Relaxed structures: amorphous SiO2/HfO2 with an oxide layer of 75% Cs and 25% Pa

Each slab has the added oxide between SiO2 below and HfO2 above. Learned potentials melted, quenched and relaxed it. DFT then relaxed only its middle, for up to 12 steps.

A slab (Cs6Hf24O104Pa2Si24), relaxed in r2SCAN:
160
Lattice="10.5 0 0 0 10.5 0 0 0 31" pbc="T T F"
O 1.194 2.421 5.479
O 9.444 0.815 5.838
O 3.773 2.955 5.904
O 1.853 4.984 5.861
O 1.628 7.661 5.956
O 5.391 8.342 6.112
O 7.312 9.922 6.137
Si 2.246 3.444 6.196
O 3.962 6.274 6.183
O 5.031 0.62 6.253
Si 0.433 1.247 6.3
O 1.341 10.381 6.257
O 9.752 8.802 6.427
Si 2.404 6.354 6.551
O 6.418 5.698 6.684
Si 0.856 8.887 6.695
Si 5.823 9.786 6.726
Si 8.786 10.09 6.69
Si 4.861 2.137 6.811
O 6.269 3.005 6.823
Si 5.295 6.881 6.826
Si 6.443 4.4 7.676
O 0.125 1.775 7.804
O 2.088 3.343 7.795
O 2.34 6.485 8.18
O 1.108 8.76 8.292
O 8.699 10.322 8.305
O 4.353 1.982 8.362
O 5.27 7.155 8.428
O 5.719 9.681 8.355
O 5.158 4.375 8.671
O 7.704 4.504 8.707
Si 0.986 2.712 8.784
Si 1.553 7.498 9.194
Si 5.941 8.342 9.284
O 0.121 3.906 9.431
Si 4.573 3.103 9.501
O 7.538 8.317 9.588
Si 8.293 9.765 9.741
O 0.322 6.61 9.753
O 1.471 1.737 9.963
O 3.247 3.701 10.185
O 7.275 0.346 10.37
Si 7.768 4.434 10.371
Si 0.136 5.166 10.442
O 2.337 8.088 10.472
O 5.455 2.342 10.647
O 5.152 8.457 10.674
O 9.595 9.568 10.676
O 7.966 2.868 10.799
O 9.101 5.173 10.992
Si 6.877 1.711 11.132
O 6.425 5.03 11.06
O 2.609 0.07 11.539
Si 1.653 1.371 11.512
O 1.36 4.953 11.535
Si 2.755 4.064 11.68
Si 2.322 8.997 11.812
O 0.224 0.941 12.186
Si 10.057 9.938 12.185
O 2.26 2.637 12.334
Si 5.134 8.275 12.283
O 4.008 4.74 12.424
Si 5.644 5.172 12.543
O 0.831 8.931 12.535
O 6.934 1.318 12.694
O 5.543 6.801 12.736
O 3.561 8.506 12.739
O 6.178 9.296 12.946
O 8.784 9.907 13.168
Si 7.205 10.433 13.563
O 6.451 4.503 13.695
Cs 9.396 3.312 13.809
O 7.041 0.119 15.093
Cs 7.355 7.118 15.238
Cs 2.03 6.85 15.365
O 0.7 4.451 15.74
Cs 6.702 3.123 16.421
O 4.709 6.985 16.357
O 9.54 2.449 16.705
Cs 4.361 0.319 17
Cs 9.111 10.13 17.189
Pa 0.646 3.34 17.404
O 1.678 1.448 18.005
O 6.893 7.824 18.095
Pa 4.778 7.436 18.247
O 6.752 1.073 18.309
O 2.198 4.509 18.262
O 2.886 8.461 18.366
O 5.389 9.031 19.755
O 0.595 3.088 19.878
O 8.46 3.103 19.881
O 8.531 6.35 19.936
O 3.374 6.465 19.919
O 0.55 9.857 19.933
Hf 1.721 1.19 19.971
O 5.939 3.229 20.002
O 5.956 6.284 20.002
O 0.858 6.498 20.05
Hf 7.217 1.436 20.064
Hf 7.328 8.097 20.136
O 8.13 9.961 20.078
Hf 2.038 8.256 20.25
Hf 2.083 4.724 20.255
O 3.102 2.638 20.452
Hf 7.376 4.738 20.468
O 3.09 10.315 20.514
Hf 9.873 2.958 21.524
Hf 4.696 3.061 21.522
Hf 9.952 6.473 21.516
Hf 4.698 9.729 21.506
Hf 9.75 9.954 21.503
Hf 4.641 6.441 21.572
O 5.701 1.122 21.692
O 8.725 1.272 21.687
O 3.537 4.747 21.738
O 8.775 8.148 21.683
O 3.457 8.128 21.782
O 0.766 1.247 21.895
O 8.764 4.705 21.9
O 0.8 4.674 21.957
O 6.088 8.134 21.978
O 0.765 8.222 21.993
O 6.051 4.726 22.053
O 4.882 2.938 23.645
O 10.132 2.94 23.644
O 4.881 6.441 23.644
O 10.131 6.441 23.642
O 4.881 9.939 23.643
O 10.131 9.942 23.642
O 2.16 2.933 23.84
O 7.409 2.934 23.841
O 2.159 6.431 23.839
O 7.41 6.432 23.842
O 2.159 9.933 23.839
O 7.409 9.933 23.839
Hf 1.046 1.183 24.128
Hf 6.296 1.182 24.127
Hf 1.047 4.683 24.128
Hf 6.297 4.684 24.129
Hf 1.047 8.183 24.126
Hf 6.297 8.183 24.128
Hf 3.632 2.932 25.23
Hf 8.883 2.933 25.229
Hf 3.632 6.432 25.229
Hf 8.883 6.433 25.228
Hf 3.633 9.931 25.228
Hf 8.883 9.932 25.228
O 4.928 1.184 25.6
O 10.178 1.187 25.601
O 4.927 4.687 25.601
O 10.178 4.688 25.598
O 4.928 8.187 25.601
O 10.178 8.188 25.599
O 2.487 1.182 25.654
O 7.737 1.183 25.652
O 2.486 4.681 25.654
O 7.737 4.683 25.656
O 2.487 8.181 25.652
O 7.738 8.182 25.653

A slab (Cs6Hf24O104Pa2Si24), relaxed in r2SCAN:
160
Lattice="10.5 0 0 0 10.5 0 0 0 30" pbc="T T F"
O 4.05 3.231 5.069
O 6.595 4.036 5.142
O 1.349 4.02 5.322
O 7.47 6.649 5.333
O 6.12 1.372 5.479
O 5.039 7.69 5.488
O 3.249 5.728 5.552
Si 5.555 2.891 5.654
O 9.084 4.483 5.741
O 6.96 9.418 5.689
Si 2.902 4.169 5.802
Si 7.578 5.099 5.906
Si 6.583 7.89 5.969
O 8.576 0.774 6.161
Si 0.034 3.964 6.306
Si 3.808 7.034 6.316
Si 7.029 0.372 6.415
O 2.605 8.134 6.426
O 0.008 2.388 6.694
O 0.534 10.145 6.658
Si 9.966 0.881 6.971
O 5.448 2.96 7.261
Si 1.488 8.949 7.312
O 2.979 3.756 7.393
O 6.995 5.216 7.442
O 0.316 5.029 7.498
O 6.71 7.757 7.593
O 4.504 6.445 7.69
O 0.514 7.755 7.868
O 6.599 0.377 8.04
Si 4.164 3.02 8.217
Si 6.077 6.374 8.16
O 2.411 9.719 8.398
O 9.461 0.794 8.5
Si 0.559 6.25 8.509
O 3.743 1.508 8.626
O 1.299 1.566 9.12
Si 2.569 0.605 9.21
O 2.067 6.17 9.179
O 4.34 3.888 9.524
Si 6.45 0.431 9.632
Si 10.325 1.38 9.737
O 5.985 5.965 9.747
O 10.028 6.27 9.766
O 6.397 2.048 9.999
O 9.838 2.869 10.141
O 5.205 9.99 10.064
Si 4.958 4.948 10.528
O 3.414 8.121 10.485
Si 2.616 6.727 10.61
O 2.859 0.204 10.748
O 7.616 10.403 10.663
O 10.434 0.428 11.029
Si 3.963 9.533 11.011
O 3.732 5.708 11.235
Si 10.253 6.45 11.409
Si 6.632 2.708 11.467
O 1.36 6.844 11.606
Si 9.658 3.424 11.652
O 5.66 4.001 11.669
O 8.05 3.356 11.885
O 10.22 4.871 11.946
Si 7.406 0.051 12.277
O 9.304 7.32 12.28
O 6.438 1.421 12.468
Si 10.359 0.755 12.64
O 4.264 9.584 12.572
O 10.384 2.424 12.706
O 8.796 0.376 13.019
O 6.766 9.337 13.078
Cs 3.395 1.723 13.544
O 0.837 0.159 13.685
Cs 7.255 5.861 13.796
Si 5.278 9.002 13.762
O 5.115 7.465 13.961
Cs 3.063 5.969 14.898
Cs 9.69 8.589 14.909
O 5.095 9.989 15.039
Cs 7.46 2.171 15.21
O 4.999 3.322 15.389
Cs 0.661 2.426 15.932
O 3.377 8.37 16.978
O 6.619 8.425 17.048
Hf 5.074 9.684 17.049
O 3.04 1.286 17.072
Hf 4.374 2.801 17.108
O 2.8 4.179 17.105
O 5.981 1.096 17.321
O 0.91 6.284 18.546
O 5.886 3.352 18.608
O 0.966 9.958 18.587
O 0.905 2.779 18.713
Pa 2.192 8.134 18.657
O 8.66 9.934 18.718
O 8.532 2.83 18.775
O 3.408 6.284 18.827
O 6.255 6.255 18.76
O 8.703 6.288 18.794
Hf 7.378 8.075 18.938
O 3.65 9.981 18.85
Hf 7.322 1.042 18.994
Hf 2.14 4.562 18.96
O 6.17 9.799 18.993
Hf 2.223 1.118 19.051
O 3.424 2.82 19.124
Hf 7.441 4.604 19.235
Hf 10.055 2.795 20.303
Hf 10.096 6.358 20.267
Hf 10.024 9.876 20.276
Pa 4.851 6.346 20.37
O 0.72 8.114 20.36
O 5.989 1.235 20.495
Hf 4.851 2.906 20.474
O 0.656 4.587 20.481
Hf 4.819 9.906 20.486
O 0.695 1.072 20.553
O 6.054 8.084 20.602
O 8.714 8.132 20.733
O 8.652 1.083 20.767
O 3.432 4.61 20.831
O 6.1 4.55 20.795
O 8.689 4.575 20.823
O 3.463 8.183 20.763
O 3.442 1.047 20.876
O 4.566 2.854 22.518
O 9.815 2.856 22.513
O 4.563 6.353 22.512
O 9.813 6.354 22.506
O 4.568 9.858 22.517
O 9.817 9.859 22.511
O 2.035 2.855 22.712
O 7.284 2.853 22.711
O 2.032 6.356 22.701
O 7.283 6.354 22.7
O 2.038 9.857 22.711
O 7.285 9.854 22.708
Hf 3.152 1.107 23.002
Hf 8.401 1.104 22.995
Hf 3.149 4.607 22.996
Hf 8.399 4.605 22.99
Hf 3.149 8.104 22.993
Hf 8.399 8.104 22.988
Hf 0.56 2.855 24.101
Hf 5.813 2.853 24.103
Hf 0.56 6.355 24.093
Hf 5.812 6.352 24.096
Hf 0.563 9.854 24.099
Hf 5.814 9.852 24.102
O 1.706 1.105 24.526
O 4.515 1.107 24.482
O 6.958 1.101 24.522
O 9.764 1.107 24.473
O 1.705 4.608 24.52
O 4.513 4.608 24.473
O 6.957 4.606 24.517
O 9.762 4.61 24.469
O 1.707 8.102 24.518
O 4.515 8.103 24.468
O 6.958 8.1 24.518
O 9.764 8.106 24.463

A slab (Cs6Hf24O104Pa2Si24), relaxed in r2SCAN:
160
Lattice="10.5 0 0 0 10.5 0 0 0 30" pbc="T T F"
O 5.556 5.339 5.157
O 2.915 6.08 5.184
O 3.831 10.454 5.197
O 4.749 7.971 5.278
O 6.627 9.704 5.301
O 1.243 9.675 5.431
O 7.293 3.114 5.709
Si 4.431 6.442 5.663
O 9.223 9.119 5.699
Si 5.069 9.499 5.736
O 1.045 4.351 5.818
O 0.517 7.113 5.816
Si 2.395 0.167 5.995
O 1.891 1.73 6.05
O 9.864 2.401 6.121
Si 1.555 5.878 6.074
Si 6.113 4.17 6.156
Si 0.204 8.68 6.208
Si 7.862 9.688 6.377
Si 0.844 2.901 6.554
O 4.822 3.277 6.628
Si 8.362 2.306 6.687
O 8.015 0.734 6.866
O 4.457 6.346 7.277
O 5.171 9.845 7.335
O 6.718 4.893 7.494
O 2.683 10.059 7.482
O 7.599 8.615 7.592
O 1.917 5.953 7.655
O 0.293 8.938 7.815
Si 4.509 2.993 8.208
O 8.348 3.036 8.158
O 0.941 3.118 8.168
Si 3.371 5.82 8.339
Si 4.021 10.445 8.317
O 3.85 1.557 8.407
Si 7.117 3.914 8.738
O 3.652 4.265 8.757
O 5.889 2.924 9.057
Si 7.63 8.314 9.133
Si 0.017 8.727 9.396
O 3.526 6.814 9.568
O 9.126 7.861 9.559
O 6.593 7.188 9.66
Si 0.951 3.29 9.811
O 7.332 9.71 9.849
O 4.227 9.936 9.857
O 7.393 4.721 10.107
O 1.067 7.685 10.072
O 0.584 4.931 10.227
O 10.42 10.146 10.18
O 10.167 2.373 10.351
O 2.252 2.873 10.542
Si 6.636 6.003 10.754
Si 0.943 6.324 10.96
Si 3.84 6.7 11.125
Si 10.081 0.954 11.172
O 5.13 5.683 11.299
Si 7.534 10.032 11.408
O 8.417 0.868 11.523
Si 4.454 9.745 11.491
O 4.354 8.094 11.722
O 2.404 6.22 11.788
O 7.599 6.374 11.994
O 6.028 10.123 11.972
O 10.258 6.695 12.059
O 8.439 8.854 12.154
Si 8.817 7.313 12.481
O 0.277 0.987 12.586
O 3.543 10.414 12.571
Cs 8.728 3.621 12.937
Cs 2.72 2.48 13.002
O 8.858 7.185 14.109
Cs 3.82 8.191 14.703
Cs 0 9.753 14.723
O 6.511 6.002 14.781
Cs 5.82 1.245 15.01
Si 7.554 7.178 15.095
O 6.92 8.672 15.228
O 7.539 3.508 15.866
Cs 1.931 4.605 16.298
O 7.979 6.873 16.676
Pa 6.511 4.854 16.787
O 0.258 6.871 16.899
O 4.792 3.637 17.005
O 5.098 10 17.128
O 5.258 6.925 17.217
Hf 6.433 8.584 17.256
O 8.146 9.02 18.446
Pa 9.694 6.833 18.469
O 8.273 4.791 18.553
O 3.151 1.581 18.72
O 0.385 4.857 18.807
O 3.162 5.161 18.81
O 3.174 8.529 18.809
O 0.366 1.598 18.862
O 5.644 1.622 18.925
O 8.38 1.607 18.871
O 0.296 8.813 18.859
O 5.705 5.056 18.967
Hf 4.362 3.291 19.067
Hf 4.367 10.398 19.077
Hf 4.344 6.83 19.232
O 5.661 8.561 19.161
Hf 9.584 3.273 19.29
Hf 9.597 10.447 19.289
O 8.171 6.888 20.174
Hf 1.808 1.59 20.347
Hf 1.766 8.579 20.334
Hf 6.975 1.614 20.408
Hf 1.759 5.111 20.361
Hf 7.07 5.09 20.419
O 2.89 3.338 20.543
Hf 7.108 8.626 20.493
O 2.888 10.342 20.559
O 8.191 3.376 20.734
O 0.406 6.827 20.654
O 2.912 6.845 20.698
O 8.211 10.327 20.739
O 5.646 3.349 20.821
O 5.651 10.392 20.824
O 0.376 3.319 20.869
O 5.689 6.778 20.884
O 0.381 10.39 20.869
O 1.543 1.593 22.512
O 6.793 1.593 22.51
O 1.544 5.093 22.514
O 6.794 5.095 22.512
O 1.547 8.588 22.517
O 6.794 8.591 22.513
O 4.266 1.601 22.706
O 9.515 1.592 22.704
O 4.265 5.104 22.708
O 9.517 5.096 22.708
O 4.266 8.599 22.707
O 9.518 8.593 22.707
Hf 0.131 3.344 22.995
Hf 5.381 3.352 22.994
Hf 0.135 6.845 22.999
Hf 5.383 6.85 22.996
Hf 0.132 10.344 22.995
Hf 5.381 10.349 22.994
Hf 2.796 1.599 24.096
Hf 8.043 1.593 24.095
Hf 2.795 5.1 24.1
Hf 8.046 5.094 24.097
Hf 2.798 8.597 24.101
Hf 8.047 8.593 24.097
O 1.5 3.35 24.47
O 6.75 3.348 24.468
O 9.191 3.342 24.518
O 3.942 3.351 24.52
O 1.504 6.844 24.475
O 6.754 6.845 24.47
O 9.196 6.845 24.525
O 3.947 6.852 24.527
O 1.5 10.349 24.47
O 6.748 10.347 24.469
O 9.191 10.343 24.519
O 3.942 10.351 24.519

A slab (Cs6Hf24O104Pa2Si24), relaxed in r2SCAN:
160
Lattice="10.5 0 0 0 10.5 0 0 0 30" pbc="T T F"
O 7.792 6.409 5.138
O 5.131 6.697 5.246
O 9.318 0.576 5.251
O 4.4 3.028 5.328
O 6.5 4.325 5.291
O 0.735 9.336 5.275
O 9.634 3.344 5.421
O 1.735 3.892 5.513
O 2.828 7.731 5.535
O 7.236 1.981 5.576
O 10.344 5.91 5.629
Si 6.416 5.857 5.712
Si 8.843 1.992 5.911
Si 5.953 2.95 5.892
O 9.013 8.357 5.891
Si 0.259 4.372 6.032
Si 9.833 9.723 5.987
Si 9.035 6.769 6.093
Si 2.049 9.017 6.133
Si 3.193 3.701 6.241
O 2.794 10.474 6.24
Si 3.943 6.858 6.348
O 3.531 5.275 6.722
O 6.294 5.914 7.341
O 3.059 2.506 7.363
O 9.304 1.963 7.48
O 5.747 2.725 7.481
Si 2.815 0.906 7.593
O 4.352 7.884 7.584
O 1.593 8.544 7.615
O 9.842 10.011 7.588
O 0.318 4.396 7.659
O 8.743 6.346 7.666
Si 10.226 0.905 8.314
O 1.346 0.961 8.284
Si 7.461 5.685 8.444
O 3.918 0.04 8.478
Si 4.399 8.995 8.723
O 7.516 4.09 8.761
Si 6.391 2.897 8.947
O 1.566 6.296 9.037
O 5.991 9.027 9.049
Si 1.77 7.885 9.108
Si 0.469 5.028 9.166
O 6.954 1.471 9.545
O 7.016 6.758 9.714
O 3.266 8.349 9.726
O 9.724 0.999 9.802
O 1.326 3.823 9.933
O 9.655 5.374 9.935
O 5.249 3.324 10.04
Si 7.168 8.403 9.996
O 8.768 8.553 10.133
O 0.808 8.531 10.231
Si 6.882 0.763 11.027
O 3.014 2.165 11.121
Si 10.012 8.546 11.216
O 6.842 9.621 11.197
Si 1.66 3.117 11.31
Si 9.781 1.038 11.382
Si 4.572 2.624 11.355
O 5.514 1.323 11.723
O 8.218 1.333 11.844
O 0.394 2.147 11.835
O 10.142 10.067 11.935
Cs 8.058 4.887 12.143
O 10.015 7.514 12.417
O 2.049 4.154 12.482
O 4.605 3.631 12.604
Cs 2.772 8.122 12.683
Si 3.389 4.428 13.433
O 3.784 5.907 13.735
Cs 1.713 0.922 14.229
O 10.079 4.958 14.403
Cs 7.537 9.833 14.422
O 3.081 3.541 14.762
Pa 10.007 6.835 14.783
O 8.049 7.025 14.82
O 10.407 9.058 15.022
Si 3.079 3.388 16.389
Cs 5.439 6.136 16.395
O 1.508 7.423 16.422
Cs 8.869 3.479 16.636
O 1.942 2.265 16.67
O 4.578 2.831 16.724
Hf 0.484 9.142 16.905
O 6.888 0.76 17.07
O 2.601 4.762 17.135
O 9.95 6.187 17.239
O 9.024 8.702 17.437
O 10.24 0.581 17.502
O 2.277 10.089 17.465
Hf 1.413 6.17 17.987
Hf 5.483 1.715 18.166
Hf 8.383 10.442 18.232
Hf 1.407 1.523 18.442
O 6.545 3.28 18.657
O 3.275 7.3 18.674
O 0.288 3.059 18.91
Hf 8.98 7.06 18.948
O 0.642 8.273 18.877
O 3.435 2.173 18.974
O 7.273 8.783 19.135
Hf 2.91 9.271 19.138
O 4.667 10.241 19.224
O 7.616 5.723 19.328
O 6.989 0.874 19.608
O 0 5.794 19.607
O 1.636 0.072 19.989
O 9.314 10.422 20.031
O 2.38 5.051 20.086
Hf 6.937 4.153 20.354
O 5 5.041 20.437
Hf 3.617 3.379 20.513
Hf 3.662 6.539 20.509
Hf 0.213 4.075 20.571
Pa 6.343 9.785 20.61
Hf 0.182 9.231 20.698
O 9.16 7.861 20.921
O 5.417 2.588 21.041
O 8.823 3.473 20.968
O 2.122 8.003 21
O 5.225 7.97 20.979
O 1.793 2.757 21.103
O 0.138 6.259 22.647
O 3.639 6.26 22.647
O 7.14 6.26 22.648
O 0.139 1.007 22.655
O 3.636 1.008 22.655
O 7.137 1.009 22.656
O 0.139 3.534 22.845
O 3.635 3.534 22.842
O 7.137 3.536 22.844
O 0.138 8.786 22.844
O 3.643 8.787 22.843
O 7.141 8.788 22.841
Hf 1.887 2.417 23.137
Hf 5.386 2.42 23.134
Hf 8.887 2.419 23.136
Hf 1.891 7.671 23.127
Hf 5.391 7.671 23.128
Hf 8.889 7.671 23.13
Hf 0.14 5.007 24.232
Hf 3.637 5.007 24.23
Hf 7.138 5.007 24.232
Hf 0.139 10.254 24.238
Hf 3.641 10.255 24.237
Hf 7.14 10.255 24.238
O 1.886 1.047 24.613
O 8.89 1.05 24.61
O 5.384 1.052 24.61
O 1.887 6.3 24.6
O 5.389 6.303 24.602
O 8.891 6.301 24.604
O 1.889 3.857 24.662
O 5.386 3.862 24.656
O 8.887 3.859 24.659
O 1.891 9.105 24.657
O 5.393 9.108 24.659
O 8.887 9.106 24.662

A slab (Cs6Hf24O104Pa2Si24), relaxed in r2SCAN:
160
Lattice="10.5 0 0 0 10.5 0 0 0 30" pbc="T T F"
O 3.676 7.601 5.042
O 3.082 10.198 5.175
O 2.122 2.226 5.338
O 2.661 4.949 5.332
O 5.307 5.463 5.257
O 0.123 4.007 5.533
O 5.762 9.239 5.548
Si 3.829 6.07 5.638
Si 4.127 9.036 5.72
O 0.396 0.261 5.766
O 7.866 4.524 5.79
O 7.292 7.121 5.782
O 8.358 9.813 5.845
Si 1.979 0.696 5.914
O 8.884 2.026 5.891
Si 1.704 3.715 5.895
Si 6.698 5.622 6.137
Si 9.169 3.607 6.215
Si 7.172 8.71 6.214
Si 9.377 0.523 6.343
O 3.804 6.419 7.221
O 4.008 9.13 7.337
O 2.336 0.606 7.509
O 1.901 3.538 7.497
O 6.119 5.39 7.689
O 9.402 3.874 7.801
O 7.287 8.563 7.848
O 9.405 0.626 7.97
O 8.967 6.445 8.084
Si 3.455 10.267 8.332
Si 4.685 5.792 8.412
Si 9.754 5.168 8.705
O 0.86 5.498 8.758
Si 8.414 7.812 8.759
O 4.608 0.813 8.855
Si 2.042 4.316 8.924
O 9.746 8.754 8.942
O 3.596 4.769 9.02
Si 9.681 10.334 9.352
O 4.974 6.851 9.614
O 2.849 9.513 9.617
O 0.473 0.412 10.145
O 9.1 4.855 10.154
O 7.821 7.492 10.202
Si 5.024 1.348 10.31
O 1.722 3.581 10.311
O 4.448 2.824 10.459
O 8.517 10.354 10.497
O 6.599 1.536 10.613
O 6.384 4.527 10.921
Si 4.732 6.858 11.223
Si 3.311 9.547 11.165
O 4.481 0.16 11.345
Si 7.95 4.609 11.286
O 3.627 8.018 11.588
Si 0.834 0.531 11.741
Si 4.773 3.827 11.742
Cs 0.661 7.042 11.692
O 4.269 5.437 11.789
Si 7.571 7.361 11.78
O 8.296 3.172 12.008
Si 1.804 3.504 11.998
O 6.001 7.44 12.045
Si 7.055 2.111 12.07
O 2.044 9.984 12.069
Si 8.569 10.186 12.112
O 1.195 1.978 12.243
O 8.181 5.94 12.275
O 3.346 3.369 12.547
O 8.246 8.639 12.529
O 10.086 10.443 12.602
O 0.999 4.617 12.736
O 7.585 0.756 12.834
O 5.783 2.868 12.762
Cs 3.586 1.423 14.89
Cs 6.326 8.753 15.088
Cs 7.256 3.866 15.384
Cs 2.321 5.735 15.717
O 5.421 6.066 15.856
O 6.085 0.788 16.075
Cs 9.398 0.747 17.222
O 3.947 2.119 17.699
Pa 5.31 6.483 17.822
Hf 5.742 1.311 17.886
O 7.124 2.745 17.936
O 6.961 7.878 17.868
O 3.804 8.023 17.86
O 3.727 4.968 18.018
O 5.873 10.299 19.341
O 1.664 2.067 19.521
Pa 3.536 3.387 19.477
O 5.842 4.968 19.551
O 1.716 7.291 19.635
O 8.988 9.843 19.642
O 9.04 2.059 19.673
O 1.651 4.592 19.695
O 8.996 4.58 19.728
O 9.02 7.342 19.666
O 1.779 9.811 19.664
O 5.458 2.341 19.823
Hf 3.387 8.448 19.828
Hf 7.276 8.53 19.814
Hf 7.32 3.328 19.94
O 5.345 7.585 19.86
Hf 0.12 3.257 20.206
Hf 0.125 8.485 20.172
Hf 1.912 0.705 21.15
Hf 5.444 0.737 21.192
Hf 8.899 0.669 21.224
O 3.585 1.809 21.231
Hf 1.868 5.923 21.223
Hf 8.895 5.956 21.227
Hf 5.441 6.023 21.271
O 7.227 1.851 21.421
O 3.552 7.066 21.376
O 7.206 7.116 21.377
O 3.705 4.569 21.49
O 3.767 9.803 21.472
O 0.18 1.805 21.605
O 0.149 7.074 21.612
O 7.148 9.808 21.607
O 0.147 4.554 21.749
O 7.177 4.578 21.688
O 0.136 9.789 21.702
O 1.922 0.433 23.329
O 5.422 0.436 23.323
O 8.913 0.435 23.326
O 1.924 5.685 23.333
O 5.427 5.688 23.335
O 8.916 5.686 23.337
O 1.927 3.156 23.522
O 5.423 3.159 23.527
O 8.922 3.16 23.525
O 1.925 8.406 23.525
O 5.428 8.406 23.528
O 8.924 8.406 23.525
Hf 0.175 4.273 23.814
Hf 3.675 4.272 23.816
Hf 7.173 4.276 23.819
Hf 0.174 9.521 23.81
Hf 3.677 9.52 23.809
Hf 7.175 9.522 23.809
Hf 1.924 1.683 24.912
Hf 5.423 1.682 24.912
Hf 8.921 1.685 24.911
Hf 1.926 6.936 24.917
Hf 5.427 6.935 24.922
Hf 8.924 6.936 24.921
O 0.167 0.388 25.282
O 3.677 0.386 25.282
O 7.17 0.389 25.283
O 0.175 2.829 25.334
O 3.672 2.828 25.341
O 7.173 2.831 25.341
O 0.176 5.639 25.289
O 3.675 5.638 25.291
O 7.172 5.639 25.299
O 0.175 8.082 25.339
O 3.676 8.081 25.339
O 7.178 8.084 25.343

A slab (Cs6Hf24O104Pa2Si24), relaxed in r2SCAN:
160
Lattice="10.5 0 0 0 10.5 0 0 0 31" pbc="T T F"
O 2.317 4.683 5.499
O 4.77 3.497 5.692
O 10.159 4.002 5.661
O 4.715 6.122 5.769
O 7.372 3.883 6.051
Si 3.841 4.795 6.091
O 1.594 2.268 6.273
Si 1.159 3.825 6.287
O 6.919 7.622 6.303
O 6.469 1.469 6.524
O 2.811 0.039 6.645
Si 6.066 3.047 6.575
Si 8.874 3.632 6.613
O 8.157 9.908 6.646
Si 5.41 7.195 6.779
O 4.389 8.449 6.847
O 8.982 2.022 6.906
O 9.612 7.793 7.06
Si 7.846 0.887 7.202
Si 8.081 8.376 7.187
Si 2.26 1.358 7.421
Si 3.17 9.232 7.538
O 3.602 4.779 7.69
O 1.856 8.238 7.705
O 1.033 4.197 7.874
O 8.996 4.578 7.935
O 5.712 3.369 8.147
O 3.384 2.216 8.234
Si 0.318 7.854 8.18
O 5.585 6.609 8.294
O 1.217 0.791 8.524
Si 4.162 3.597 8.633
O 7.567 8.204 8.746
O 7.768 0.681 8.787
Si 10.361 4.846 8.788
O 3.718 9.927 8.915
O 0.245 6.421 8.954
O 10.392 9.069 9.157
Si 6.432 7.331 9.466
Si 0.516 10.461 9.701
O 8.297 2.881 9.949
O 4.143 4.073 10.127
Si 8.298 1.287 10.177
O 10.351 4.318 10.308
O 9.819 0.74 10.382
Si 3.268 9.816 10.525
O 1.697 10.121 10.733
O 6.227 7.346 10.963
O 3.415 8.22 10.993
Si 9.057 3.732 11.116
O 4.057 0.401 11.423
O 7.499 0.975 11.535
O 8.086 4.898 11.635
Si 4.141 4.336 11.715
Si 2.564 7.133 11.842
O 3.142 5.653 11.874
O 9.393 2.678 12.302
O 3.587 2.938 12.31
O 5.515 4.816 12.324
O 1.299 7.49 12.614
Si 3.765 1.372 12.738
Cs 8.719 8.354 12.81
Si 8.07 1.779 12.922
Si 7.046 4.651 12.934
O 7.079 3.033 13.266
O 2.5 0.856 13.644
O 8.415 0.751 14.028
O 4.819 1.166 13.97
O 7.395 5.642 14.079
Cs 5.229 7.349 14.829
Si 3.523 0.796 15.026
Cs 0.189 1.904 15.406
Cs 0.772 6.764 15.717
O 3.699 9.879 15.704
O 3.113 1.962 16.031
Cs 6.772 0.087 16.564
Cs 7.565 3.85 16.699
O 3.326 7.292 17.002
O 3.85 4.494 17.071
O 1.035 9.314 17.157
O 6.529 6.523 17.394
O 8.534 8.559 17.615
Hf 3.049 9.267 17.673
Hf 3.549 2.638 17.937
O 0.058 3.725 17.85
O 9.495 0.984 17.991
O 5.438 2.158 18.034
O 9.121 6.127 18.086
Si 7.843 7.156 18.103
Pa 4.272 6.023 18.375
O 5.014 8.784 18.351
Hf 10.107 9.695 18.485
O 3.312 0.594 18.594
Hf 0.18 5.338 19.057
O 2.091 5.974 19.087
Hf 0.055 2.233 19.294
O 2.049 2.901 19.378
O 2.353 8.668 19.466
O 0.847 0.395 19.645
O 7.27 3.518 19.698
O 4.321 4.078 19.654
O 7.357 7.38 19.679
O 6.664 0.192 19.908
Hf 5.884 2.126 19.978
Hf 5.668 8.694 20.171
O 4.32 7.005 20.349
O 10.136 4.037 20.432
O 9.284 9.268 20.399
O 10.467 6.825 20.585
O 9.334 1.726 20.847
Pa 2.65 0.179 20.858
Hf 2.223 7.221 20.92
O 4.225 1.943 21.088
Hf 2.923 3.567 21.172
Hf 8.158 0.18 21.3
Hf 8.366 3.622 21.31
Hf 8.642 7.327 21.311
O 4.357 9.621 21.251
O 2.061 5.336 21.739
O 7.749 5.53 21.684
O 1.724 2.024 21.785
O 7.034 2.004 21.816
O 7.16 8.837 21.807
O 1.659 8.934 21.836
O 3.074 0.201 23.42
O 8.325 0.194 23.428
O 3.072 3.702 23.425
O 8.323 3.699 23.428
O 3.067 7.21 23.423
O 8.319 7.198 23.427
O 0.548 0.202 23.615
O 5.799 0.2 23.621
O 0.547 3.702 23.616
O 5.799 3.701 23.622
O 0.543 7.203 23.616
O 5.794 7.201 23.619
Hf 6.914 1.95 23.914
Hf 1.664 1.952 23.906
Hf 1.661 5.454 23.907
Hf 6.911 5.452 23.913
Hf 1.663 8.952 23.904
Hf 6.913 8.95 23.912
Hf 4.327 0.199 25.006
Hf 9.582 0.198 25.008
Hf 4.327 3.7 25.009
Hf 9.579 3.699 25.009
Hf 4.324 7.202 25.007
Hf 9.577 7.2 25.009
O 0.228 1.949 25.429
O 5.476 1.95 25.435
O 3.035 1.953 25.377
O 8.288 1.952 25.384
O 0.226 5.451 25.432
O 3.032 5.456 25.378
O 5.473 5.451 25.435
O 8.285 5.452 25.382
O 5.475 8.948 25.434
O 8.285 8.95 25.385
O 0.228 8.951 25.431
O 3.034 8.957 25.378
